Relaxed point defects in Sr2SnSe4 (Ama2)

Each is one defect in a periodic cell, named by the atoms that it adds and removes. Nearby atoms may have rearranged, and its site needn't be the most stable one. Unless it was free, the lattice is the bulk crystal's, which may come from another functional.

One Se vacancy (Se31Sn8Sr16, charge +2), relaxed in r2SCAN+rVV10:
55
Lattice="-10.464 0 7.5477 10.464 0 7.5477 0 10.6721 7.5477" pbc="T T T"
Se 0.544 2.866 3.451
Se -2.575 0.624 3.888
Sr 2.605 1.837 5.625
Sn -2.71 2.33 5.748
Sr -0.024 5.254 5.903
Se -4.834 2.351 7.205
Se -0.634 2.353 7.205
Se 5.878 2.353 7.205
Se 0.576 8.27 7.17
Se 2.614 4.558 7.548
Se -2.608 5.953 7.645
Se 2.625 0.584 8.307
Sr 2.612 7.179 9.334
Sr -2.663 3.294 9.377
Sr 7.907 3.292 9.378
Sn 2.619 2.882 9.451
Sn -2.627 7.705 9.453
Sr -0.072 0.048 9.681
Sr 5.313 0.053 9.694
Sr -0.042 10.605 9.683
Sn -7.851 3.945 10.096
Se 0.561 2.954 10.921
Se 4.676 2.96 10.922
Se -4.71 7.72 10.895
Se -0.543 7.693 10.895
Se 5.779 7.696 10.897
Se -5.788 2.861 11.006
Se 2.615 9.992 11.192
Se -2.647 0.628 11.431
Se -7.838 6.023 11.923
Se -2.562 4.584 12.069
Se 7.793 4.581 12.07
Se 2.616 5.927 12.062
Sr 2.617 2.172 13.134
Sn 2.617 8.265 13.11
Sr -2.606 8.566 13.095
Sr 7.843 8.57 13.095
Sn -2.513 2.331 13.293
Sn -7.853 8.371 13.255
Sr -5.204 5.249 13.461
Sr -0.022 5.388 13.51
Sr 5.255 5.389 13.507
Se 0.546 8.386 14.561
Se 4.692 8.383 14.555
Se -0.388 2.353 14.75
Se -5.818 8.265 14.717
Se -2.619 5.952 15.195
Se 2.615 4.853 15.324
Se -2.635 9.943 15.758
Se 7.866 9.947 15.757
Sr 2.625 7.713 16.848
Sn -2.601 7.704 17.003
Sr -5.188 10.605 17.233
Se -0.515 7.71 18.442
Se 2.614 10.132 19.039

One Se vacancy (Se31Sn8Sr16, charge -2), loosely relaxed in r2SCAN+rVV10:
55
Lattice="-10.464 0 7.5477 10.464 0 7.5477 0 10.6721 7.5477" pbc="T T T"
Sr -0.023 0.08 2.023
Se 0.576 2.96 3.286
Se -2.632 0.597 3.908
Sr 2.612 1.731 5.29
Sn -2.697 2.35 5.721
Sr -0.015 5.29 5.895
Se 0.553 8.362 7.14
Se -4.8 2.345 7.165
Se -0.647 2.382 7.204
Se 5.89 2.388 7.215
Se 2.62 4.698 7.631
Se -2.601 5.928 7.726
Se 2.621 0.761 8.175
Sn -7.843 2.534 9.177
Sr -2.74 3.245 9.427
Sr 7.987 3.255 9.424
Sr 2.605 7.416 9.363
Sn 2.62 2.964 9.47
Sn -2.602 7.713 9.526
Sr -5.219 0.079 9.567
Se 2.612 10.185 10.631
Se -5.804 2.951 10.846
Se -0.477 7.744 10.909
Se 5.721 7.748 10.917
Se 0.583 2.948 10.975
Se 4.648 2.947 10.986
Se -4.584 7.723 11.101
Se -2.595 0.591 11.464
Se -7.843 6.02 12.043
Se -2.516 4.615 12.088
Se 7.75 4.621 12.088
Se 2.618 6.489 12.146
Sr 2.612 2.072 13.23
Sn -7.85 8.274 13.225
Sr -2.415 8.573 13.208
Sr 7.674 8.558 13.208
Sn -2.529 2.348 13.274
Sr -5.209 5.297 13.446
Sn 2.623 8.873 13.405
Sr 0.146 5.446 13.521
Sr 5.088 5.444 13.526
Se -0.421 2.35 14.713
Se -5.795 8.365 14.694
Se 0.449 8.211 14.939
Se 4.777 8.198 14.962
Se 2.615 4.707 15.21
Se -2.627 5.934 15.27
Se -2.633 9.972 15.83
Se 7.858 9.968 15.824
Sr 2.599 7.26 16.868
Sn -2.627 7.715 17.073
Sr 0.034 10.597 17.189
Sr 5.201 10.594 17.196
Se -0.631 7.718 18.633
Se 2.614 10.071 18.999

One Se vacancy (Se31Sn8Sr16, charge +1, atomic moments summing to 0.7 μB), relaxed in r2SCAN+rVV10:
55
Lattice="-10.464 0 7.5477 10.464 0 7.5477 0 10.6721 7.5477" pbc="T T T"
Se 0.517 2.765 3.402
Se -2.608 0.602 3.91
Sr 2.605 1.853 5.563
Sn -2.694 2.333 5.747
Sr -0.016 5.272 5.88
Se -4.816 2.343 7.188
Se -0.635 2.379 7.222
Se 5.879 2.376 7.224
Se 0.552 8.37 7.233
Se 2.615 4.595 7.53
Se -2.618 5.951 7.656
Se 2.624 0.62 8.268
Sr 2.612 7.237 9.306
Sn 2.618 2.909 9.431
Sr -2.708 3.269 9.392
Sr 7.953 3.268 9.392
Sn -2.648 7.702 9.47
Sr -0.019 0.057 9.731
Sr 5.26 0.061 9.74
Sr -0.059 10.585 9.672
Sn -7.855 3.964 10.091
Se 0.56 2.982 10.904
Se 4.673 2.985 10.905
Se -4.74 7.705 10.903
Se -0.584 7.699 10.936
Se 5.822 7.703 10.939
Se -5.764 2.768 10.956
Se 2.615 9.983 11.187
Se -2.614 0.604 11.454
Se -7.844 6.065 11.899
Se 2.616 5.951 11.995
Se -2.559 4.587 12.068
Se 7.789 4.586 12.069
Sr 2.615 2.163 13.132
Sn 2.617 8.255 13.096
Sr -2.657 8.567 13.129
Sr 7.893 8.569 13.129
Sn -2.531 2.334 13.294
Sn -7.842 8.359 13.293
Sr -5.215 5.266 13.434
Sr 0.001 5.379 13.497
Sr 5.232 5.379 13.494
Se 0.552 8.37 14.559
Se 4.683 8.367 14.555
Se -0.405 2.345 14.731
Se -5.78 8.365 14.791
Se 2.617 4.721 15.207
Se -2.611 5.948 15.206
Se -2.566 9.95 15.789
Se 7.799 9.953 15.788
Sr 2.621 7.633 16.823
Sn -2.581 7.701 17.018
Sr -5.169 10.588 17.225
Se -0.487 7.699 18.449
Se 2.617 10.162 19.066

One Se vacancy (Se31Sn8Sr16, charge -1, atomic moments summing to 0.6 μB), relaxed in r2SCAN+rVV10:
55
Lattice="-10.464 0 7.5477 10.464 0 7.5477 0 10.6721 7.5477" pbc="T T T"
Sr 0 0.082 2.116
Se 0.565 2.997 3.306
Se -2.624 0.602 3.906
Sr 2.619 2.07 5.434
Sn -2.679 2.349 5.727
Sr -0.033 5.332 5.9
Se -4.793 2.333 7.167
Se -0.634 2.411 7.215
Se 5.873 2.412 7.219
Se 0.569 8.406 7.167
Se 2.618 4.701 7.637
Se -2.61 5.951 7.705
Se 2.619 0.726 8.161
Sn -7.841 2.554 9.24
Sr -2.751 3.262 9.418
Sr 7.988 3.265 9.416
Sr 2.612 7.423 9.36
Sn 2.617 2.94 9.46
Sn -2.594 7.729 9.504
Sr -5.234 0.079 9.653
Se -5.788 2.992 10.86
Se -0.492 7.75 10.915
Se 5.731 7.752 10.921
Se 0.581 2.904 10.961
Se 4.65 2.903 10.962
Se -4.619 7.726 11.026
Se 2.617 10.19 11.032
Se -2.602 0.6 11.457
Se -7.845 6.037 12.049
Se 2.616 6.179 12.033
Se -2.53 4.614 12.084
Se 7.763 4.616 12.082
Sr 2.615 2.044 13.224
Sn -7.848 8.295 13.23
Sr -2.476 8.58 13.183
Sr 7.72 8.576 13.183
Sn -2.548 2.347 13.277
Sn 2.617 8.52 13.251
Sr -5.196 5.338 13.451
Sr 0.105 5.371 13.524
Sr 5.129 5.373 13.523
Se -0.435 2.337 14.717
Se -5.803 8.407 14.717
Se 0.477 8.241 14.813
Se 4.751 8.238 14.819
Se 2.616 4.673 15.235
Se -2.619 5.952 15.252
Se -2.644 9.98 15.822
Se 7.878 9.982 15.817
Sr 2.612 7.291 16.869
Sn -2.634 7.727 17.054
Sr 0.02 10.634 17.185
Sr 5.216 10.633 17.184
Se -0.604 7.723 18.57
Se 2.617 10.057 18.973

One Sr vacancy (Se32Sn8Sr15, charge -2), relaxed in r2SCAN+rVV10:
55
Lattice="-10.464 0 7.5477 10.464 0 7.5477 0 10.6721 7.5477" pbc="T T T"
Sr 0.012 0.036 2.246
Se 0.469 2.996 3.357
Se -2.652 0.617 3.927
Sn -2.669 2.375 5.746
Sr 0.158 5.08 5.938
Se -4.788 2.395 7.125
Se 0.547 8.229 7.109
Se -0.703 2.383 7.318
Se 5.934 2.381 7.315
Se -2.594 5.968 7.656
Se 2.617 4.86 7.85
Se 2.617 0.789 8.1
Se -7.846 0.715 8.293
Sn 2.616 2.922 9.437
Sr -2.818 3.309 9.403
Sr 8.047 3.307 9.404
Sr 2.617 7.499 9.384
Sn -2.627 7.74 9.454
Sr 0.015 0.072 9.583
Sr 5.217 0.072 9.582
Sn -7.85 2.958 9.582
Sr -5.242 0.035 9.791
Se -5.703 2.995 10.9
Se -4.734 7.753 10.85
Se 0.563 2.943 10.951
Se 4.67 2.941 10.951
Se -0.598 7.743 10.967
Se 5.83 7.743 10.967
Se 2.617 10.014 11.342
Se -2.577 0.617 11.474
Se -7.849 6.037 11.944
Se 2.615 6.046 12.016
Se -2.642 4.645 12.084
Se 7.874 4.644 12.084
Sr -2.758 8.532 13.135
Sr 7.989 8.532 13.135
Sr 2.616 2.081 13.154
Sn -7.849 8.267 13.188
Sn 2.616 8.338 13.196
Sn -2.563 2.375 13.293
Sr 5.208 5.35 13.449
Sr -5.388 5.083 13.483
Sr 0.024 5.349 13.453
Se -0.445 2.395 14.673
Se -5.779 8.226 14.654
Se 0.543 8.298 14.666
Se 4.69 8.296 14.664
Se -2.635 5.968 15.206
Se 2.616 4.714 15.264
Se -2.668 9.984 15.776
Se 7.901 9.985 15.776
Sr 2.618 7.474 16.861
Sn -2.604 7.74 17.003
Se -0.497 7.752 18.398
Se 2.616 10.064 18.946

One Sr vacancy (Se32Sn8Sr15, charge -1, atomic moments summing to 0.6 μB), relaxed in r2SCAN+rVV10:
55
Lattice="-10.464 0 7.5477 10.464 0 7.5477 0 10.6721 7.5477" pbc="T T T"
Sr 0.021 0.037 2.283
Se 0.47 3.001 3.351
Se -2.654 0.612 3.914
Sn -2.654 2.36 5.736
Sr 0.144 5.107 5.899
Se -4.757 2.39 7.141
Se 0.572 8.226 7.078
Se -0.661 2.379 7.308
Se 5.928 2.38 7.318
Se -2.578 5.962 7.648
Se 2.609 4.842 7.819
Se 2.535 0.832 8.157
Se -7.849 0.7 8.296
Sr -2.811 3.307 9.414
Sr 8.05 3.315 9.397
Sr 2.646 7.504 9.387
Sr 5.269 0.072 9.536
Sn 2.593 3.005 9.515
Sn -2.614 7.73 9.454
Sr -0.057 0.044 9.638
Sn -7.843 2.948 9.581
Sr -5.243 0.043 9.807
Se -4.73 7.754 10.833
Se -5.696 3.002 10.899
Se 0.527 2.949 10.978
Se 4.675 2.923 10.958
Se -0.59 7.733 10.971
Se 5.821 7.732 10.966
Se 2.621 10.016 11.351
Se -2.597 0.615 11.486
Se -7.839 6.016 11.929
Se 2.62 6.05 12.026
Se -2.638 4.639 12.089
Se 7.864 4.629 12.085
Sn -7.842 8.255 13.137
Sr -2.763 8.539 13.126
Sr 7.973 8.532 13.13
Sr 2.614 2.08 13.171
Sn 2.611 8.341 13.205
Sn -2.56 2.374 13.302
Sr -5.374 5.084 13.466
Sr 0.02 5.363 13.465
Sr 5.214 5.357 13.467
Se -5.784 8.257 14.61
Se -0.445 2.402 14.682
Se 0.545 8.31 14.684
Se 4.681 8.336 14.683
Se 2.624 4.687 15.249
Se -2.658 5.972 15.196
Se -2.69 9.98 15.777
Se 7.953 9.975 15.771
Sr 2.618 7.421 16.846
Sn -2.612 7.735 17.001
Se -0.509 7.726 18.408
Se 2.624 10.079 18.877

One Sn vacancy (Se32Sn7Sr16, charge -4), relaxed in r2SCAN+rVV10:
55
Lattice="-10.464 0 7.5477 10.464 0 7.5477 0 10.6721 7.5477" pbc="T T T"
Sr 0.078 0.267 2.195
Se 0.309 2.96 3.551
Se -2.727 0.593 3.987
Sr 2.62 2.3 5.329
Sn -2.701 2.404 5.762
Sr -0.057 5.129 5.756
Se 0.46 7.994 6.931
Se -4.796 2.419 7.211
Se -0.752 2.472 7.383
Se 5.994 2.478 7.389
Se 2.616 4.744 7.689
Se -2.658 5.988 7.695
Se 2.621 0.805 8.105
Se -7.84 0.019 8.156
Sr 2.622 7.775 9.2
Sn -2.564 7.808 9.433
Sn 2.616 2.969 9.484
Sr -2.904 3.364 9.528
Sr 8.149 3.372 9.53
Sr 0.027 0.028 9.618
Sr 5.213 0.033 9.618
Sr -5.302 0.264 9.749
Se -4.655 7.742 10.854
Se -0.521 7.882 10.905
Se 5.753 7.879 10.901
Se 0.617 2.871 11.019
Se 4.614 2.877 11.023
Se -5.532 2.953 11.102
Se -2.494 0.584 11.545
Se 2.618 10.198 11.52
Se 2.614 6.242 11.823
Se -7.845 5.859 11.941
Se -2.356 4.706 12.136
Se 7.59 4.71 12.138
Sn -7.847 8.144 13.127
Sr -2.674 8.507 13.137
Sr 7.905 8.496 13.138
Sn 2.617 8.375 13.232
Sn -2.526 2.401 13.311
Sr -5.167 5.131 13.306
Sr 2.616 1.927 13.463
Sr 0.263 5.325 13.564
Sr 4.968 5.321 13.554
Se -5.688 7.991 14.474
Se 0.561 8.298 14.718
Se 4.678 8.292 14.712
Se -0.429 2.421 14.758
Se 2.617 4.551 15.223
Se -2.569 5.992 15.238
Se 7.912 10.042 15.749
Se -2.675 10.044 15.751
Sr 2.624 7.09 16.798
Sn -2.665 7.808 16.98
Se -0.574 7.736 18.4
Se 2.619 9.941 18.891

One Sn vacancy (Se32Sn7Sr16, charge -3, atomic moments summing to 0.6 μB), relaxed in r2SCAN+rVV10:
55
Lattice="-10.464 0 7.5477 10.464 0 7.5477 0 10.6721 7.5477" pbc="T T T"
Sr 0.079 0.224 2.182
Se 0.364 2.989 3.512
Se -2.676 0.616 3.969
Sr 2.599 2.279 5.43
Sn -2.715 2.392 5.775
Sr -0.051 5.176 5.785
Se 0.462 8.024 6.93
Se -4.789 2.425 7.239
Se -0.699 2.447 7.313
Se 5.937 2.448 7.302
Se 2.616 4.747 7.71
Se -2.652 5.991 7.683
Se 2.618 0.791 8.143
Se -7.857 0.042 8.155
Sr 2.617 7.769 9.205
Sn -2.555 7.801 9.435
Sn 2.618 2.968 9.504
Sr 8.062 3.35 9.5
Sr -2.814 3.36 9.49
Sr 0.018 0.015 9.629
Sr 5.218 0.015 9.625
Sr -5.315 0.213 9.7
Se -4.636 7.736 10.869
Se -0.503 7.863 10.896
Se 5.738 7.862 10.891
Se 0.607 2.871 11.028
Se 4.631 2.875 11.023
Se -5.604 2.997 11.054
Se -2.569 0.631 11.512
Se 2.622 10.215 11.538
Se 2.612 6.238 11.833
Se -7.843 5.857 11.945
Se -2.393 4.69 12.131
Se 7.626 4.683 12.135
Sn -7.843 8.152 13.133
Sr -2.633 8.513 13.134
Sr 7.865 8.519 13.133
Sn 2.62 8.374 13.236
Sn -2.502 2.4 13.324
Sr -5.176 5.191 13.35
Sr 2.621 1.919 13.447
Sr 4.979 5.321 13.542
Sr 0.259 5.313 13.566
Se -5.688 8.035 14.482
Se 0.562 8.29 14.724
Se 4.685 8.292 14.714
Se -0.43 2.423 14.786
Se -2.569 5.985 15.238
Se 2.635 4.526 15.26
Se -2.673 10.041 15.75
Se 7.914 10.043 15.753
Sr 2.633 7.115 16.806
Sn -2.669 7.802 16.984
Se -0.591 7.745 18.42
Se 2.621 9.924 18.877

One interstitial Se atom (Se33Sn8Sr16, charge -2), relaxed in r2SCAN+rVV10:
57
Lattice="-10.464 0 7.5477 10.464 0 7.5477 0 10.6721 7.5477" pbc="T T T"
Se 0.679 2.855 3.471
Se -2.581 0.707 3.786
Sr 3.052 2.107 5.635
Sn -2.598 2.394 5.68
Se 5.556 0.267 5.789
Sr 0.001 5.32 6.015
Se -0.508 2.361 7.11
Se 0.556 8.317 7.11
Se -4.625 2.34 7.171
Se -2.65 5.896 7.683
Se 5.878 3.006 7.822
Se 2.612 4.834 7.784
Se -7.658 0.583 8.337
Se 2.582 0.851 8.271
Sr 2.707 7.577 9.345
Sr 5.301 0.144 9.357
Sn -7.805 2.882 9.442
Sr -2.542 3.205 9.38
Sr 8.334 3.493 9.407
Sn -2.62 7.608 9.524
Sn 2.617 3.058 9.588
Sr 0.046 10.671 9.653
Sr -5.086 0.072 10.204
Se -5.682 3.194 10.779
Se 5.764 7.62 10.837
Se 0.457 2.992 10.897
Se -0.514 7.61 10.94
Se -4.661 7.769 10.986
Se -2.217 0.664 11.275
Se 4.477 2.803 11.266
Se 2.538 10.042 11.503
Se 2.62 6.076 11.971
Se -2.805 4.375 12.139
Se 7.851 4.688 12.074
Se -7.86 5.944 12.059
Sr -2.548 8.687 13.069
Sr 7.735 8.728 13.054
Sr 2.246 1.791 13.165
Sr -0.074 5.215 13.226
Sn -7.853 8.254 13.171
Sn 2.621 8.26 13.292
Sn -3.002 2.079 13.401
Sr 5.143 5.162 13.466
Sr -5.202 5.491 13.597
Se -0.66 2.186 14.648
Se -5.771 8.382 14.601
Se 0.502 8.244 14.678
Se 4.579 7.989 14.877
Se 2.441 4.557 15.107
Se -2.488 6.07 15.081
Se -2.775 10.009 15.734
Se 7.97 9.817 15.84
Sr 2.426 7.249 16.928
Sn -2.62 7.769 16.936
Sr 0 10.607 17.001
Se -0.572 7.697 18.429
Se 2.596 9.929 18.819

One interstitial Se atom (Se33Sn8Sr16, charge -1, atomic moments summing to 0.6 μB), relaxed in r2SCAN+rVV10:
57
Lattice="-10.464 0 7.5477 10.464 0 7.5477 0 10.6721 7.5477" pbc="T T T"
Se 0.627 2.87 3.403
Se -2.568 0.669 3.836
Sr 2.828 2.132 5.593
Sn -2.588 2.389 5.694
Se 5.556 0.478 5.924
Sr -0.019 5.357 6.016
Se -0.48 2.369 7.107
Se 0.559 8.32 7.147
Se -4.621 2.355 7.182
Se 5.848 2.826 7.659
Se 2.627 4.8 7.749
Se -2.654 5.934 7.667
Se -7.672 0.603 8.317
Se 2.642 0.809 8.252
Sr -2.522 3.238 9.346
Sr 2.727 7.53 9.35
Sn -7.817 2.903 9.423
Sr 8.265 3.36 9.426
Sn 2.618 3.024 9.55
Sn -2.616 7.625 9.529
Sr 5.275 0.057 9.556
Sr 0.064 10.627 9.664
Sr -5.13 0.106 10.132
Se -5.727 3.174 10.823
Se 0.487 2.966 10.903
Se 5.747 7.69 10.915
Se -0.525 7.607 10.956
Se -4.675 7.739 10.983
Se -2.264 0.644 11.229
Se 4.552 2.851 11.164
Se 2.558 10.04 11.505
Se -7.901 5.959 12.046
Se 2.603 6.055 11.978
Se -2.755 4.443 12.092
Se 7.863 4.667 12.056
Sr 2.369 1.86 13.148
Sr -2.571 8.642 13.104
Sr 7.742 8.732 13.112
Sn -7.863 8.257 13.191
Sn -2.805 2.14 13.272
Sr -0.064 5.238 13.292
Sn 2.605 8.247 13.284
Sr 5.169 5.2 13.442
Sr -5.237 5.463 13.487
Se -0.595 2.216 14.638
Se -5.77 8.347 14.605
Se 0.494 8.227 14.693
Se 4.596 8.042 14.836
Se 2.488 4.591 15.102
Se -2.577 5.98 15.175
Se -2.768 9.97 15.761
Se 7.935 9.859 15.877
Sr 2.469 7.268 16.923
Sn -2.643 7.739 16.991
Sr 0.026 10.602 16.987
Se -0.586 7.714 18.464
Se 2.585 9.946 18.852

One interstitial Se atom (Se33Sn8Sr16, charge -3, atomic moments summing to 0.7 μB), relaxed in r2SCAN+rVV10:
57
Lattice="-10.464 0 7.5477 10.464 0 7.5477 0 10.6721 7.5477" pbc="T T T"
Sr 0.069 0.046 2.053
Se 0.699 2.861 3.499
Se -2.567 0.691 3.791
Sr 3.051 2.09 5.651
Sn -2.585 2.38 5.685
Se 5.454 0.242 5.765
Sr -0.012 5.331 5.995
Se -0.494 2.371 7.112
Se 0.568 8.33 7.101
Se -4.586 2.348 7.205
Se -2.649 5.91 7.667
Se 2.561 4.843 7.793
Se 5.736 3.03 7.931
Se 2.558 0.829 8.284
Se -7.583 0.59 8.357
Sr 5.301 0.159 9.32
Sr 2.713 7.58 9.339
Sr -2.504 3.225 9.427
Sr 8.295 3.462 9.381
Sn -7.79 2.897 9.456
Sn -2.618 7.641 9.49
Sn 2.663 3.048 9.591
Sr -5.066 0.087 10.229
Se -5.668 3.207 10.804
Se 5.75 7.607 10.814
Se 0.475 2.98 10.886
Se -0.513 7.636 10.905
Se -4.678 7.819 10.929
Se -2.214 0.649 11.249
Se 4.44 2.758 11.361
Se 2.522 10.024 11.462
Se -7.863 5.937 12.048
Se 2.621 6.07 11.963
Se -2.783 4.469 12.119
Se 7.847 4.667 12.06
Sr -2.558 8.622 13.041
Sr 7.667 8.783 13.028
Sr 2.175 1.755 13.2
Sr -0.056 5.179 13.241
Sn -7.849 8.244 13.157
Sn 2.63 8.265 13.274
Sn -2.994 2.077 13.462
Sr 5.144 5.144 13.466
Sr -5.21 5.435 13.606
Se -5.765 8.351 14.58
Se 0.507 8.236 14.667
Se -0.474 2.271 14.764
Se 4.576 7.958 14.871
Se 2.497 4.591 15.135
Se -2.489 6.044 15.078
Se -2.793 9.972 15.685
Se 7.984 9.859 15.805
Sr 2.433 7.265 16.924
Sn -2.625 7.756 16.92
Sr -0.032 10.591 16.987
Se -0.588 7.689 18.431
Se 2.58 9.923 18.814

One interstitial Sr atom (Se32Sn8Sr17, charge +2), relaxed in r2SCAN+rVV10:
57
Lattice="-10.464 0 7.5477 10.464 0 7.5477 0 10.6721 7.5477" pbc="T T T"
Se 0.661 2.696 3.557
Se -2.621 0.612 3.986
Sr 3.097 2.191 5.605
Sr -0.004 0 5.661
Sn -2.757 2.509 5.672
Sr -0.005 5.326 5.859
Se -4.774 2.409 7.152
Se 5.796 2.416 7.178
Se -0.691 2.536 7.179
Se 0.543 8.235 7.179
Se 2.585 4.699 7.654
Se -2.536 5.994 7.735
Se 2.391 0.671 8.132
Se -7.76 0.651 8.204
Sr -0.005 10.67 9.285
Sn 2.545 2.92 9.432
Sr -2.7 3.308 9.397
Sr 7.793 3.271 9.385
Sr 2.662 7.399 9.384
Sn -7.826 2.869 9.491
Sn -2.649 7.803 9.491
Sr -5.121 0.011 9.579
Sr -0.005 0.001 10.008
Se 4.663 2.854 10.829
Se -5.659 2.998 10.805
Se -4.815 7.671 10.807
Se 5.794 7.816 10.832
Se 0.516 2.967 10.945
Se -0.668 7.973 11.102
Se -2.656 0.609 11.488
Se 2.611 10.057 11.532
Se -2.646 4.673 12.041
Se 7.767 4.737 11.992
Se 2.692 5.932 11.992
Se -7.826 6.001 12.041
Sr 2.658 2.135 13.131
Sr 7.801 8.538 13.131
Sn -2.604 2.41 13.241
Sn 2.746 8.161 13.22
Sn -7.868 8.261 13.244
Sr -3.102 8.477 13.151
Sr -0.001 5.343 13.407
Sr -5.237 5.335 13.544
Sr 5.23 5.336 13.625
Se -0.553 2.434 14.727
Se 0.679 8.134 14.725
Se -5.803 8.255 14.726
Se 4.763 8.262 14.698
Se -2.593 5.971 15.203
Se 2.529 4.68 15.284
Se -2.399 9.997 15.678
Se 7.748 10.022 15.751
Sr 2.688 7.366 16.944
Sn -2.554 7.75 16.98
Sr 5.112 10.656 17.128
Se -0.526 7.706 18.493
Se 2.647 10.063 19.038

One interstitial Sn atom (Se32Sn9Sr16, charge +4), loosely relaxed in r2SCAN+rVV10:
57
Lattice="-10.464 0 7.5477 10.464 0 7.5477 0 10.6721 7.5477" pbc="T T T"
Sr -0.067 0.023 2.366
Se 0.501 2.933 3.363
Se -2.712 0.472 3.881
Sr 2.669 2.061 5.537
Sn -2.638 2.284 5.668
Sr 0.041 5.2 5.779
Se 5.628 2.334 7.144
Se 0.599 8.08 7.057
Se -4.681 2.324 7.165
Se -0.626 2.379 7.196
Se -2.669 6.074 7.328
Se 2.453 4.655 7.743
Se -8.12 0.586 8.104
Se 2.664 0.648 8.187
Sr -0.011 0.013 9.261
Sr 2.411 7.369 9.348
Sn -2.617 7.709 9.311
Sn -7.941 2.849 9.384
Sr 7.688 3.243 9.399
Sr 5.255 0.006 9.543
Sn 2.581 2.856 9.495
Sr -2.752 3.182 9.454
Se -4.687 7.786 10.725
Se -5.825 2.819 10.783
Se 4.768 2.995 10.789
Se -0.589 7.691 10.779
Se 0.628 2.654 11.13
Se 5.78 7.734 11.166
Se 2.55 10.006 11.417
Se -2.669 0.637 11.479
Se 7.817 4.547 12.041
Se -7.735 5.885 11.963
Se 2.525 5.979 11.961
Se -2.75 4.757 12.053
Sr 3.117 2.001 13.111
Sr -2.685 8.424 13.121
Sn -2.809 2.481 13.227
Sn -7.734 8.105 13.2
Sn 2.521 8.217 13.18
Sr 5.131 5.21 13.348
Sn 7.292 8.205 13.251
Sr -0.001 5.188 13.47
Sr -5.303 5.272 13.763
Se 4.693 8.265 14.559
Se -0.768 2.44 14.783
Se 0.563 8.138 14.796
Se -5.753 8.218 14.775
Se 2.605 4.595 15.121
Se 7.887 9.84 15.243
Se -2.565 5.926 15.391
Se -2.722 9.877 15.82
Sr 2.896 7.233 16.845
Sn -2.635 7.717 17.139
Sr -5.401 10.647 17.102
Se 2.562 9.938 18.994
Se -0.995 7.902 19.169
Sr -0.072 10.663 20.698

One interstitial Sn atom (Se32Sn9Sr16, charge +2), loosely relaxed in r2SCAN+rVV10:
57
Lattice="-10.464 0 7.5477 10.464 0 7.5477 0 10.6721 7.5477" pbc="T T T"
Se 0.451 2.92 3.268
Se -2.619 0.505 3.871
Sr 2.435 2.143 5.533
Sn -2.622 2.359 5.595
Sr -0.121 5.435 5.903
Se 5.75 2.328 7.02
Se -4.695 2.382 7.061
Se -0.562 2.4 7.079
Se 0.772 8.09 7.398
Se 2.578 4.643 7.633
Se -2.667 5.817 7.665
Se 2.79 0.612 8.127
Se -8.025 0.679 8.102
Sr 0.028 0.034 9.22
Sr 7.832 3.124 9.31
Sr -2.664 3.263 9.306
Sn -2.71 7.666 9.315
Sr -5.321 0.027 9.395
Sn -7.92 2.905 9.399
Sn 2.651 2.853 9.403
Sr 2.94 7.251 9.407
Sr 0.006 10.567 9.814
Se 4.782 2.961 10.776
Se -4.772 7.699 10.812
Se -0.648 7.714 10.798
Se 0.604 2.72 10.9
Se -5.86 2.804 10.879
Se 5.788 7.901 11.066
Se -2.627 0.702 11.3
Se 2.668 10.001 11.478
Se 7.86 4.58 11.896
Se -2.617 4.776 11.938
Se 2.546 5.886 12.005
Se -7.864 5.959 12.039
Sr 2.865 2.263 13.106
Sn -2.662 2.531 13.093
Sr -2.676 8.452 13.07
Sn 2.443 8.145 13.187
Sn -7.738 8.185 13.281
Sn 5.742 10.057 13.252
Sr 5.342 5.436 13.361
Sr -5.247 5.275 13.451
Sr -0.044 5.278 13.525
Se -0.585 2.318 14.56
Se 0.378 8.233 14.608
Se -5.633 8.229 14.652
Se 4.445 8.097 14.803
Se 2.626 4.726 15.213
Se -2.652 5.899 15.376
Se 7.714 9.865 15.435
Se -2.67 9.911 15.717
Sr 2.343 7.346 16.966
Sn -2.61 7.759 17.121
Sr 5.208 10.606 17.406
Se -0.487 7.901 18.487
Se 2.466 10.095 19.174
Sr -0.435 10.187 20.693

One interstitial Sn atom (Se32Sn9Sr16, charge +3, atomic moments summing to 0.7 μB), relaxed in r2SCAN+rVV10:
57
Lattice="-10.464 0 7.5477 10.464 0 7.5477 0 10.6721 7.5477" pbc="T T T"
Se 0.44 2.951 3.252
Se -2.613 0.495 3.864
Sr 2.401 2.144 5.523
Sn -2.623 2.351 5.594
Sr -0.127 5.451 5.871
Se 5.666 2.078 6.916
Se -4.696 2.376 7.057
Se -0.569 2.401 7.079
Se 0.761 8.107 7.38
Se 2.558 4.634 7.63
Se -2.667 5.811 7.648
Se 2.798 0.614 8.129
Se -8.055 0.718 8.076
Sr 0.029 0.026 9.185
Sr -5.356 0.044 9.341
Sr 7.792 3.096 9.336
Sr -2.678 3.273 9.303
Sn -2.705 7.631 9.319
Sn 2.622 2.847 9.402
Sn -7.922 2.937 9.397
Sr 2.883 7.249 9.393
Sr 0.027 10.584 9.836
Se 4.77 2.984 10.752
Se -4.774 7.679 10.798
Se -0.649 7.706 10.8
Se 0.578 2.695 10.925
Se -5.86 2.808 10.868
Se 5.831 7.935 11.153
Se -2.659 0.662 11.375
Se 2.687 10.034 11.457
Se 7.847 4.572 11.894
Se -2.637 4.777 11.961
Se 2.544 5.902 12.005
Se -7.865 5.966 12.031
Sr 2.896 2.291 13.098
Sn -2.664 2.541 13.115
Sn 2.43 8.179 13.146
Sr -2.689 8.449 13.08
Sn -7.73 8.181 13.287
Sn 5.963 9.978 13.281
Sr -5.285 5.254 13.441
Sr 5.34 5.433 13.367
Sr -0.046 5.28 13.561
Se -0.623 2.332 14.611
Se 0.389 8.243 14.603
Se -5.636 8.205 14.675
Se 4.467 8.192 14.742
Se 2.642 4.765 15.209
Se -2.691 5.882 15.404
Se 7.751 9.848 15.427
Se -2.687 9.902 15.74
Sr 2.366 7.381 16.977
Sn -2.589 7.755 17.142
Sr 5.199 10.604 17.446
Se -0.465 7.922 18.494
Se 2.507 10.092 19.169
Sr -0.32 10.255 20.682
